Relaxed surfaces of Gd2Ru2O7 (Fd-3m)

Miller indices refer to the conventional cell with roughly a = 10.2 Å. A slab's termination, or an adsorbate's site, needn't be the most stable one. Unless it was free, the lattice is the bulk crystal's, which may come from another functional.

A (210) slab (24 Gd, 84 O and 24 Ru atoms, net moment 1 μB), relaxed in r2SCAN with the first 46 atoms held:
132
Lattice="10.2352 0 0 5.1176 11.4372 0 0 0 28.9224" pbc="T T F"
O 6.397 5.328 12.079
O 3.838 4.756 12.267
O 6.397 10.857 12.458
O 9.363 10.857 12.458
O 13.667 10.857 12.458
O 8.956 5.521 12.65
O 11.515 4.949 12.838
Ru 2.552 3.426 13.024
Gd 7.688 3.418 13.04
Gd 5.107 9.146 13.02
Ru 10.242 9.138 13.037
O 3.838 1.889 13.239
O 6.397 1.324 13.411
O 3.838 7.425 13.602
O 6.821 7.425 13.602
O 11.091 7.425 13.602
O 1.279 2.09 13.794
O 8.956 1.525 13.966
Gd 5.107 5.704 14.184
Ru 10.242 5.713 14.168
Gd 7.688 11.433 14.165
Ru 12.787 11.425 14.181
O 11.515 9.902 14.367
O 8.956 9.329 14.555
O 3.431 3.994 14.747
O 6.397 3.994 14.747
O 9.363 3.994 14.747
O 14.073 10.095 14.938
O 6.397 9.522 15.126
Gd 5.107 2.283 15.309
Ru 10.242 2.275 15.325
Ru 7.669 7.999 15.313
Gd 12.805 7.991 15.329
O 8.956 6.462 15.527
O 11.515 5.897 15.699
O 0.855 0.562 15.891
O 3.838 0.562 15.891
O 6.821 0.562 15.891
O 6.397 6.663 16.082
O 3.838 6.098 16.255
Ru 2.552 4.561 16.469
Gd 7.688 4.569 16.453
Ru 5.125 10.286 16.457
Gd 10.224 10.278 16.473
O 11.515 3.038 16.656
O 8.956 2.466 16.843
O 9.716 0.378 7.087
O 6.512 1.541 7.912
O 9.224 6.793 7.871
O 3.188 1.518 7.993
O 3.863 7.576 8.193
Gd 5.08 0.197 8.579
Gd 2.942 5.472 8.582
Ru 7.909 5.824 8.642
O 6.538 7.084 8.615
Ru 5.109 11.325 8.583
O 8.883 4.2 8.703
O 11.707 3.671 8.8
O 5.829 9.686 9.019
O 9 9.759 9.04
O 11.876 9.746 9.082
O 6.476 4.583 9.406
Ru 2.567 2.271 9.517
Gd 7.486 2.474 9.454
O 3.923 3.698 9.52
Ru 5.092 7.882 9.51
Gd 10.242 8.114 9.569
O 1.158 0.821 9.81
O 8.907 0.207 9.925
O 11.682 6.272 9.957
O 4.282 6.228 10.278
O 8.686 6.3 10.299
O 3.788 0.954 10.436
Gd 10.343 4.455 10.514
O 6.381 0.399 10.621
Ru 12.736 10.264 10.647
Gd 7.665 10.202 10.651
Ru 5.173 4.532 10.794
O 14.062 8.736 10.847
O 6.383 8.152 11.142
O 1.727 2.851 11.324
O 8.958 2.87 11.284
O 5.969 2.846 11.372
O 11.537 8.92 11.547
O 8.959 8.397 11.693
Ru 5.114 1.121 11.907
Gd 10.183 1.151 11.921
Ru 7.685 6.858 11.929
Gd 12.76 6.867 11.852
O 8.574 8.53 17.072
O 4.246 8.576 17.056
O 11.554 8.568 17.109
O 3.859 3.248 17.203
O 6.406 2.678 17.463
Gd 10.22 6.814 17.45
Ru 7.686 1.116 17.606
Gd 2.55 1.204 17.591
Ru 5.085 6.884 17.606
O 14.09 10.988 17.797
O 6.458 10.519 17.938
O 11.815 5.127 18.108
O 5.959 5.175 18.157
O 8.877 5.18 18.247
O 11.613 11.229 18.317
O 8.965 10.797 18.481
Ru 5.093 3.521 18.724
Ru 7.844 9.176 18.771
O 6.467 7.65 18.939
Gd 12.814 9.199 18.896
Gd 10.164 3.441 18.965
O 3.614 7.032 19.144
O 4.199 1.801 19.34
O 8.723 1.526 19.422
O 1.412 1.756 19.558
Gd 5.201 11.314 19.638
O 10.825 7.037 19.691
Ru 12.54 5.758 19.768
Ru 5.088 0.001 19.865
O 3.737 4.426 19.884
Gd 7.49 5.496 19.915
O 10.823 9.573 20.182
Ru 9.467 8.242 20.402
O 6.084 3.744 20.487
O 14.389 9.596 20.496
O 6.98 9.986 20.491
Ru 7.469 2.374 20.7
O 8.733 3.829 20.666
O 11.595 4.332 20.69
Gd 2.866 2.72 20.844
O 6.291 0.936 20.904
Gd 5.833 8.29 20.916
O 7.971 7.264 21.23

A (110) slab with H added as an adsorbate (8 Gd, 1 H, 28 O and 8 Ru atoms, net moment 1 μB), relaxed in r2SCAN with the first 28 atoms held:
45
Lattice="7.2374 0 0 0 10.2284 0 0 0 23.2171" pbc="T T F"
O 5.173 9.031 6.522
O 1.99 8.996 6.559
Gd 0.066 0.116 6.841
Ru 3.628 10.094 6.865
O 2.191 1.278 7.102
O 5.107 1.289 7.118
O 0.017 1.669 8.529
Gd 1.813 7.643 8.516
O 7.218 9.02 8.496
Ru 1.897 2.465 8.601
Ru 5.356 2.462 8.588
O 3.616 3.265 8.618
O 7.233 6.069 8.631
O 3.621 6.428 8.575
Gd 5.415 7.639 8.567
O 3.592 9.35 8.605
O 2.097 1.279 10.071
O 5.128 1.279 10.059
O 1.522 3.836 10.071
O 5.728 3.836 10.059
Gd 0.016 0 10.359
Ru 3.628 0 10.359
Gd 3.603 5.114 10.359
Ru 7.228 5.114 10.359
O 1.522 6.393 10.646
O 2.097 8.95 10.646
O 5.728 6.393 10.658
O 5.128 8.95 10.658
O 3.638 0.945 12.064
O 7.215 1.347 12.134
Gd 5.457 2.611 12.129
O 3.578 6.79 12.148
Ru 1.696 7.599 12.092
Ru 5.454 7.624 12.147
O 7.231 8.417 12.101
Gd 1.825 2.51 12.164
O 3.585 3.934 12.199
O 0.106 4.268 12.16
O 1.335 6.427 13.619
Ru 6.864 5.455 13.668
Gd 3.531 5.294 13.874
O 5.541 6.903 13.943
O 5.511 4.176 14.071
O 2.095 3.52 14.336
H 1.524 3.341 15.086

A (110) slab with H added as an adsorbate (8 Gd, 1 H, 28 O and 8 Ru atoms, net moment 1 μB), relaxed in r2SCAN with the first 28 atoms held:
45
Lattice="7.2374 0 0 0 10.2284 0 0 0 23.2171" pbc="T T F"
O 5.173 9.031 6.522
O 1.99 8.996 6.559
Gd 0.066 0.116 6.841
Ru 3.628 10.094 6.865
O 2.191 1.278 7.102
O 5.107 1.289 7.118
O 0.017 1.669 8.529
Gd 1.813 7.643 8.516
O 7.218 9.02 8.496
Ru 1.897 2.465 8.601
Ru 5.356 2.462 8.588
O 3.616 3.265 8.618
O 7.233 6.069 8.631
O 3.621 6.428 8.575
Gd 5.415 7.639 8.567
O 3.592 9.35 8.605
O 2.097 1.279 10.071
O 5.128 1.279 10.059
O 1.522 3.836 10.071
O 5.728 3.836 10.059
Gd 0.016 0 10.359
Ru 3.628 0 10.359
Gd 3.603 5.114 10.359
Ru 7.228 5.114 10.359
O 1.522 6.393 10.646
O 2.097 8.95 10.646
O 5.728 6.393 10.658
O 5.128 8.95 10.658
O 3.631 0.974 12.088
O 7.237 1.319 12.148
Gd 1.816 2.51 12.077
Gd 5.457 2.566 12.143
O 0.055 4.219 12.104
Ru 1.731 7.591 12.116
Ru 5.501 7.627 12.109
O 0.002 8.39 12.108
O 3.618 6.818 12.201
O 3.603 3.938 12.252
O 1.43 6.338 13.629
O 5.742 6.482 13.657
Ru 7.165 5.126 13.854
Gd 3.71 5.29 13.87
O 5.633 3.96 14.184
O 1.644 3.749 14.283
H 1.411 3.266 15.08

A (110) slab (8 Gd, 28 O and 8 Ru atoms), relaxed in HSE06+D4 with the first 28 atoms held:
44
Lattice="7.2374 0 0 0 10.2284 0 0 0 23.2171" pbc="T T F"
O 5.173 9.031 6.522
O 1.99 8.996 6.559
Gd 0.066 0.116 6.841
Ru 3.628 10.094 6.865
O 2.191 1.278 7.102
O 5.107 1.289 7.118
O 0.017 1.669 8.529
Gd 1.813 7.643 8.516
O 7.218 9.02 8.496
Ru 1.897 2.465 8.601
Ru 5.356 2.462 8.588
O 3.616 3.265 8.618
O 7.233 6.069 8.631
O 3.621 6.428 8.575
Gd 5.415 7.639 8.567
O 3.592 9.35 8.605
O 2.097 1.279 10.071
O 5.128 1.279 10.059
O 1.522 3.836 10.071
O 5.728 3.836 10.059
Gd 0.016 0 10.359
Ru 3.628 0 10.359
Gd 3.603 5.114 10.359
Ru 7.228 5.114 10.359
O 1.522 6.393 10.646
O 2.097 8.95 10.646
O 5.728 6.393 10.658
O 5.128 8.95 10.658
O 3.627 0.932 12.043
O 0.001 1.335 12.124
Gd 5.453 2.54 12.109
O 0.027 4.24 12.096
O 3.6 6.785 12.139
Ru 1.721 7.586 12.076
Ru 5.494 7.578 12.096
O 0.002 8.384 12.066
Gd 1.798 2.547 12.17
O 3.645 3.902 12.214
O 1.443 6.43 13.577
O 5.736 6.457 13.568
Ru 7.23 5.006 13.823
Gd 3.539 5.266 13.831
O 1.616 3.926 14.112
O 5.719 3.97 14.17

A (110) slab with H added as an adsorbate (8 Gd, 1 H, 28 O and 8 Ru atoms, net moment 1 μB), relaxed in HSE06+D4 with the first 28 atoms held:
45
Lattice="7.2374 0 0 0 10.2284 0 0 0 23.2171" pbc="T T F"
O 5.173 9.031 6.522
O 1.99 8.996 6.559
Gd 0.066 0.116 6.841
Ru 3.628 10.094 6.865
O 2.191 1.278 7.102
O 5.107 1.289 7.118
O 0.017 1.669 8.529
Gd 1.813 7.643 8.516
O 7.218 9.02 8.496
Ru 1.897 2.465 8.601
Ru 5.356 2.462 8.588
O 3.616 3.265 8.618
O 7.233 6.069 8.631
O 3.621 6.428 8.575
Gd 5.415 7.639 8.567
O 3.592 9.35 8.605
O 2.097 1.279 10.071
O 5.128 1.279 10.059
O 1.522 3.836 10.071
O 5.728 3.836 10.059
Gd 0.016 0 10.359
Ru 3.628 0 10.359
Gd 3.603 5.114 10.359
Ru 7.228 5.114 10.359
O 1.522 6.393 10.646
O 2.097 8.95 10.646
O 5.728 6.393 10.658
O 5.128 8.95 10.658
O 3.637 0.915 12.028
O 7.219 1.355 12.122
Gd 1.823 2.513 12.137
Gd 5.472 2.622 12.101
O 0.112 4.254 12.133
O 3.579 6.8 12.119
Ru 1.703 7.598 12.056
Ru 5.451 7.622 12.103
O 7.235 8.405 12.059
O 3.59 3.925 12.179
Ru 6.883 5.435 13.645
O 1.348 6.424 13.561
Gd 3.537 5.296 13.835
O 5.546 6.91 13.865
O 5.521 4.194 14.028
O 2.112 3.521 14.31
H 1.546 3.347 15.061
